Relaxed surfaces of CaBe3O4 (P-62c)

Miller indices refer to the conventional cell with roughly a = 4.5 Å, c = 8.5 Å. A slab's termination, or an adsorbate's site, needn't be the most stable one. Unless it was free, the lattice is the bulk crystal's, which may come from another functional.

A (20-23) slab (42 Be, 14 Ca and 56 O atoms), relaxed in r2SCAN with the first 41 atoms held:
112
Lattice="4.5429 0 0 2.2715 21.0515 0 0 0 27.2366" pbc="T T F"
O 3.781 15.174 11.582
O 4.543 17.709 11.725
Be 2.271 20.248 11.861
O 3.795 20.248 11.861
O 2.271 1.736 11.996
O 1.51 4.271 12.139
O 1.51 9.36 12.397
Be 4.543 4.786 12.477
Ca 2.271 11.894 12.539
Be 4.543 19.003 12.601
Be 4.543 9.865 12.749
Be 4.543 14.434 12.675
O 6.067 14.434 12.675
Ca 2.271 16.974 12.811
Be 2.271 3.031 12.873
O 6.052 19.508 12.953
O 3.781 3.545 13.211
O 4.543 6.08 13.354
Be 2.271 8.62 13.489
O 3.795 8.62 13.489
O 4.543 11.159 13.625
O 3.781 13.694 13.768
O 3.781 18.782 14.026
Be 2.271 14.208 14.106
Ca 2.271 0.266 14.168
Be 4.543 7.375 14.23
O 1.524 2.805 14.304
Be 4.543 2.805 14.304
Ca 2.271 5.345 14.44
Be 2.271 19.287 14.378
Be 4.543 12.454 14.502
O 1.51 7.88 14.582
O 1.51 12.968 14.84
O 2.271 15.503 14.983
Be 4.543 18.042 15.118
O 6.067 18.042 15.118
O 2.271 20.582 15.254
O 3.781 2.065 15.397
Be 2.271 2.58 15.735
O 3.781 7.154 15.654
Ca 4.543 9.689 15.797
O 1.718 2.278 7.668
Ca 2.322 4.392 8.044
Be 0.28 2.329 8.161
O 3.953 1.06 8.424
Be 2.42 1.178 8.441
O 3.626 6.209 8.684
O 4.392 3.655 8.85
O 3.951 12.001 9.397
O 3.878 16.573 9.37
Be 0.102 0.146 9.474
O 1.647 0.354 9.537
Be 2.473 6.819 9.468
Ca 4.452 14.238 9.481
O 2.156 18.612 9.508
Be 4.453 5.166 9.551
Be 2.447 17.099 9.674
Ca 4.453 18.876 9.677
O 1.451 5.611 9.849
Be 2.484 12.11 9.775
Be 4.649 10.939 10.221
O 2.05 13.524 10.203
O 2.318 8.042 10.334
O 1.65 10.901 10.312
O 6.134 16.084 10.571
O 3.892 0.143 10.845
Be 4.588 16.453 10.818
Be 2.346 9.541 10.946
Be 2.24 4.988 11.035
O 3.763 4.988 11.037
Be 2.301 0.391 11.092
Ca 4.462 2.481 11.1
Ca 4.621 7.651 11.241
O 3.869 10.03 11.248
Be 2.232 14.762 11.196
Ca 4.518 14.881 15.845
Be 2.288 16.777 15.849
Be 2.256 7.715 16.019
Be 2.288 12.333 16.015
O 3.831 12.353 16.026
O 3.832 17.169 16.129
Be 4.587 0.81 16.153
O 1.564 1.302 16.429
O 2.14 3.824 16.695
O 1.58 6.357 16.659
O 2.082 9.128 16.691
Be 4.591 6.377 16.75
Be 2.481 5.246 17.212
O 1.573 11.693 17.201
O 6.126 16.568 17.331
Ca 4.508 3.236 17.402
Be 4.526 11.986 17.466
Ca 2.285 18.774 17.51
Be 2.327 0.731 17.635
Be 4.564 16.97 17.634
O 3.861 0.962 17.729
O 3.916 5.373 17.676
Be 2.325 10.184 17.795
O 3.905 10.474 17.944
O 3.88 15.537 18.12
Be 2.346 15.618 18.313
O 4.349 18.362 18.329
O 4.293 12.941 18.735
O 3.831 20.967 18.662
Be 0.039 0.042 18.805
Be 4.706 14.429 18.826
Be 4.876 10.047 18.937
Be 4.694 19.664 19.031
O 1.615 14.654 19.206
O 1.689 10.163 19.34
Ca 2.133 12.494 19.311
O 6.136 19.929 19.36
